Relaxed structures from a DFT study of tmm adsorbed on Ru/Si-terminated CsCl-type RuSi(110)

They can include metastable forms and reference structures, such as a clean host or a free molecule. Learned potentials proposed many of the starting structures, and made any amorphous part.

A slab (C4H6Ru32Si32), relaxed in rev-vdW-DF2 with the first 32 atoms held:
74
Lattice="10.1525 0 0 -3.3842 9.5719 0 0 0 22.5" pbc="T T F"
Ru 0.846 1.196 6
Si 3.384 1.196 6
Ru 5.922 1.196 6
Si 8.46 1.196 6
Si 0 3.59 6
Ru 2.538 3.59 6
Si 5.076 3.59 6
Ru 7.614 3.59 6
Ru -0.846 5.982 6
Si 1.692 5.982 6
Ru 4.23 5.982 6
Si 6.768 5.982 6
Si -1.692 8.375 6
Ru 0.846 8.375 6
Si 3.384 8.375 6
Ru 5.922 8.375 6
Si 0 0 8.072
Ru 2.538 0 8.072
Si 5.076 0 8.072
Ru 7.614 0 8.072
Ru -0.846 2.393 8.072
Si 1.692 2.393 8.072
Ru 4.23 2.393 8.072
Si 6.768 2.393 8.072
Si -1.692 4.786 8.072
Ru 0.846 4.786 8.072
Si 3.384 4.786 8.072
Ru 5.922 4.786 8.072
Ru -2.538 7.179 8.072
Si 0 7.179 8.072
Ru 2.538 7.179 8.072
Si 5.076 7.179 8.072
Ru 0.84 1.195 10.086
Ru 5.926 1.198 10.083
Ru 2.502 3.59 10.08
Ru 7.616 3.588 10.083
Ru -0.818 5.964 10.108
Ru 4.218 6.018 10.081
Ru 0.873 8.357 10.107
Ru 5.923 8.383 10.086
Si 3.38 1.203 10.169
Si 8.465 1.195 10.171
Si -0.008 3.575 10.192
Si 5.053 3.607 10.188
Si 6.763 5.986 10.169
Si -1.702 8.383 10.181
Si 3.397 8.391 10.192
Si 1.722 5.963 10.262
Ru 2.535 0.022 12.119
Ru 7.63 0.017 12.123
Ru 4.232 2.374 12.116
Ru 9.298 2.377 12.123
Ru 5.941 4.792 12.116
Ru 7.595 7.177 12.12
Si 1.717 2.438 12.243
Si 6.771 2.393 12.237
Ru 0.845 4.786 12.23
Si 5.045 7.145 12.241
Si -0.056 7.22 12.171
Ru 2.538 7.188 12.23
Si -1.684 4.792 12.261
Si -3.375 9.568 12.266
Si 1.691 9.566 12.259
Si 3.496 4.706 12.727
C 0.831 5.065 14.475
C 2.279 7.12 14.478
C 2.116 5.698 14.586
C 3.321 4.846 14.665
H -0.026 5.7 14.724
H 1.393 7.713 14.725
H 0.761 4.061 14.905
H 3.202 7.524 14.902
H 3.147 3.861 15.113
H 4.197 5.343 15.1

A slab (C4H6Ru32Si32), relaxed in rev-vdW-DF2 with the first 32 atoms held:
74
Lattice="10.1525 0 0 -3.3842 9.5719 0 0 0 22.5" pbc="T T F"
Ru 0.846 1.196 6
Si 3.384 1.196 6
Ru 5.922 1.196 6
Si 8.46 1.196 6
Si 0 3.59 6
Ru 2.538 3.59 6
Si 5.076 3.59 6
Ru 7.614 3.59 6
Ru -0.846 5.982 6
Si 1.692 5.982 6
Ru 4.23 5.982 6
Si 6.768 5.982 6
Si -1.692 8.375 6
Ru 0.846 8.375 6
Si 3.384 8.375 6
Ru 5.922 8.375 6
Si 0 0 8.072
Ru 2.538 0 8.072
Si 5.076 0 8.072
Ru 7.614 0 8.072
Ru -0.846 2.393 8.072
Si 1.692 2.393 8.072
Ru 4.23 2.393 8.072
Si 6.768 2.393 8.072
Si -1.692 4.786 8.072
Ru 0.846 4.786 8.072
Si 3.384 4.786 8.072
Ru 5.922 4.786 8.072
Ru -2.538 7.179 8.072
Si 0 7.179 8.072
Ru 2.538 7.179 8.072
Si 5.076 7.179 8.072
Ru 0.847 1.204 10.086
Ru 5.95 1.179 10.107
Ru 2.532 3.588 10.087
Ru 7.619 3.591 10.083
Ru -0.844 5.981 10.083
Ru 4.194 5.983 10.08
Ru 0.874 8.358 10.107
Ru 5.911 8.412 10.08
Si 3.374 1.204 10.18
Si 8.473 1.21 10.192
Si 0.004 3.587 10.171
Si 5.071 3.595 10.169
Si 1.683 5.966 10.193
Si 6.745 5.999 10.188
Si -1.698 8.378 10.169
Si 3.414 8.355 10.261
Ru -0.832 2.407 12.123
Ru 4.226 2.413 12.119
Ru 0.836 4.769 12.123
Ru 5.924 4.766 12.116
Ru -2.521 7.185 12.116
Ru -0.867 9.569 12.119
Si 5.02 0.039 12.171
Ru 7.615 0.004 12.23
Si -1.691 4.785 12.237
Si 3.407 4.828 12.242
Ru 2.535 7.177 12.23
Si 6.736 9.535 12.242
Si 1.7 2.388 12.266
Si 6.766 2.385 12.26
Si 0.007 7.184 12.26
Si 5.187 7.101 12.725
C 2.513 7.452 14.476
C 3.965 9.505 14.477
C 3.799 8.083 14.586
H 6.463 0.528 14.721
C 5.003 7.229 14.663
H 1.657 8.088 14.72
H 8.272 0.336 14.904
H 2.441 6.448 14.903
H 4.828 6.24 15.103
H 5.878 7.723 15.104

A slab (C4H6Ru32Si32), relaxed in rev-vdW-DF2 with the first 32 atoms held:
74
Lattice="10.1525 0 0 -3.3842 9.5719 0 0 0 22.5" pbc="T T F"
Ru 0.846 1.196 6
Si 3.384 1.196 6
Ru 5.922 1.196 6
Si 8.46 1.196 6
Si 0 3.59 6
Ru 2.538 3.59 6
Si 5.076 3.59 6
Ru 7.614 3.59 6
Ru -0.846 5.982 6
Si 1.692 5.982 6
Ru 4.23 5.982 6
Si 6.768 5.982 6
Si -1.692 8.375 6
Ru 0.846 8.375 6
Si 3.384 8.375 6
Ru 5.922 8.375 6
Si 0 0 8.072
Ru 2.538 0 8.072
Si 5.076 0 8.072
Ru 7.614 0 8.072
Ru -0.846 2.393 8.072
Si 1.692 2.393 8.072
Ru 4.23 2.393 8.072
Si 6.768 2.393 8.072
Si -1.692 4.786 8.072
Ru 0.846 4.786 8.072
Si 3.384 4.786 8.072
Ru 5.922 4.786 8.072
Ru -2.538 7.179 8.072
Si 0 7.179 8.072
Ru 2.538 7.179 8.072
Si 5.076 7.179 8.072
Ru -0.88 6.006 10.038
Ru 0.853 1.19 10.085
Ru 5.912 1.204 10.085
Ru 2.528 3.596 10.085
Ru 7.608 3.56 10.057
Ru 4.238 5.978 10.085
Ru 0.872 8.392 10.056
Ru 5.948 8.357 10.095
Si 3.393 1.192 10.175
Si 8.453 1.2 10.172
Si -0.031 3.614 10.191
Si 5.083 3.582 10.175
Si 1.659 6.003 10.191
Si 6.792 5.954 10.216
Si -1.658 8.362 10.216
Si 3.378 8.381 10.172
Ru 7.593 0.014 12.11
Ru -0.838 2.371 12.128
Ru 4.209 2.408 12.123
Ru 5.948 4.745 12.126
Ru 0.781 4.831 12.113
Ru 2.561 7.178 12.128
Ru -0.798 9.56 12.127
Si 10.129 -0.001 12.212
Si 1.696 2.407 12.236
Si 3.372 4.777 12.236
Si 5.068 7.201 12.211
Ru 7.578 7.204 12.22
Si 6.785 2.411 12.277
Si 1.68 9.549 12.277
Si 8.466 4.732 12.757
Si 0.051 7.189 12.76
C 7.471 7.278 14.528
C -1.65 5.006 14.735
C -1.538 6.467 14.743
C -0.196 7.057 14.737
H 6.506 6.837 14.789
H -2.586 8.334 14.791
H 7.54 4.632 15.111
H -0.163 8.087 15.117
H -0.804 4.482 15.193
H 0.579 6.431 15.193

A slab (C4H6Ru32Si32), relaxed in rev-vdW-DF2 with the first 32 atoms held:
74
Lattice="10.1525 0 0 -3.3842 9.5719 0 0 0 22.5" pbc="T T F"
Ru 0.846 1.196 6
Si 3.384 1.196 6
Ru 5.922 1.196 6
Si 8.46 1.196 6
Si 0 3.59 6
Ru 2.538 3.59 6
Si 5.076 3.59 6
Ru 7.614 3.59 6
Ru -0.846 5.982 6
Si 1.692 5.982 6
Ru 4.23 5.982 6
Si 6.768 5.982 6
Si -1.692 8.375 6
Ru 0.846 8.375 6
Si 3.384 8.375 6
Ru 5.922 8.375 6
Si 0 0 8.072
Ru 2.538 0 8.072
Si 5.076 0 8.072
Ru 7.614 0 8.072
Ru -0.846 2.393 8.072
Si 1.692 2.393 8.072
Ru 4.23 2.393 8.072
Si 6.768 2.393 8.072
Si -1.692 4.786 8.072
Ru 0.846 4.786 8.072
Si 3.384 4.786 8.072
Ru 5.922 4.786 8.072
Ru -2.538 7.179 8.072
Si 0 7.179 8.072
Ru 2.538 7.179 8.072
Si 5.076 7.179 8.072
Ru 2.505 3.613 10.038
Ru 0.839 1.167 10.057
Ru 5.913 1.203 10.084
Ru 7.623 3.585 10.085
Ru -0.82 5.964 10.095
Ru 4.256 5.999 10.057
Ru 0.853 8.37 10.085
Ru 5.912 8.383 10.085
Si 3.354 1.22 10.19
Si 8.467 1.19 10.175
Si 0.024 3.562 10.216
Si 5.044 3.61 10.19
Si 1.726 5.969 10.216
Si 6.762 5.988 10.172
Si -1.699 8.38 10.172
Si 3.393 8.372 10.175
Ru 7.593 0.015 12.123
Ru -0.82 2.352 12.126
Ru 4.168 2.437 12.111
Ru 5.946 4.786 12.128
Ru 2.586 7.168 12.126
Ru 7.595 7.193 12.11
Ru -0.838 9.55 12.128
Si 5.081 0.014 12.236
Si 6.757 2.384 12.236
Si -1.7 4.807 12.212
Ru 0.811 4.811 12.219
Si -0.023 7.18 12.212
Si 0.017 0.018 12.277
Si 5.065 7.157 12.277
Si 1.7 2.341 12.756
Si 3.436 4.797 12.755
C 0.709 4.884 14.524
C 1.744 2.613 14.734
C 1.854 4.074 14.741
C 3.195 4.665 14.734
H -0.255 4.443 14.79
H 0.804 5.94 14.789
H 0.783 2.237 15.112
H 3.229 5.696 15.112
H 2.591 2.087 15.187
H 3.973 4.041 15.187

A slab (C4H6Ru32Si32), relaxed in rev-vdW-DF2 with the first 32 atoms held:
74
Lattice="10.1525 0 0 -3.3842 9.5719 0 0 0 22.5" pbc="T T F"
Ru 0.846 1.196 6
Si 3.384 1.196 6
Ru 5.922 1.196 6
Si 8.46 1.196 6
Si 0 3.59 6
Ru 2.538 3.59 6
Si 5.076 3.59 6
Ru 7.614 3.59 6
Ru -0.846 5.982 6
Si 1.692 5.982 6
Ru 4.23 5.982 6
Si 6.768 5.982 6
Si -1.692 8.375 6
Ru 0.846 8.375 6
Si 3.384 8.375 6
Ru 5.922 8.375 6
Si 0 0 8.072
Ru 2.538 0 8.072
Si 5.076 0 8.072
Ru 7.614 0 8.072
Ru -0.846 2.393 8.072
Si 1.692 2.393 8.072
Ru 4.23 2.393 8.072
Si 6.768 2.393 8.072
Si -1.692 4.786 8.072
Ru 0.846 4.786 8.072
Si 3.384 4.786 8.072
Ru 5.922 4.786 8.072
Ru -2.538 7.179 8.072
Si 0 7.179 8.072
Ru 2.538 7.179 8.072
Si 5.076 7.179 8.072
Ru 0.852 1.203 10.086
Ru 5.923 1.192 10.076
Ru 7.619 3.597 10.086
Ru 4.199 6.007 10.107
Ru 0.879 8.355 10.106
Ru 5.918 8.374 10.076
Si 3.394 1.193 10.168
Si 8.46 1.195 10.156
Si -0.017 3.565 10.193
Ru 2.468 3.636 10.174
Si 5.098 3.584 10.177
Ru -0.779 5.932 10.174
Si 6.762 5.991 10.168
Si -1.705 8.394 10.177
Si 3.396 8.392 10.187
Si 1.693 5.984 10.258
Ru 2.546 0.03 12.117
Ru 7.627 0.017 12.109
Ru 4.239 2.375 12.102
Ru 9.282 2.359 12.123
Si 3.481 4.794 12.135
Ru 5.947 4.804 12.116
Ru 7.595 7.181 12.102
Si -0.025 7.274 12.134
Si 1.658 2.364 12.228
Si 8.444 4.744 12.227
Si 5.094 0.015 12.301
Si 6.739 2.398 12.305
Ru 2.522 7.157 12.271
Si 5.084 7.2 12.302
Si -3.369 9.546 12.305
Ru 0.86 4.804 12.474
C -0.063 5.555 14.448
C 2.219 6.734 14.431
H 2.956 4.03 14.521
C 1.877 4.191 14.451
C 1.364 5.523 14.493
H -0.58 6.516 14.515
H 1.274 3.388 14.882
H -0.615 4.717 14.881
H 3.202 6.568 14.886
H 1.731 7.607 14.88
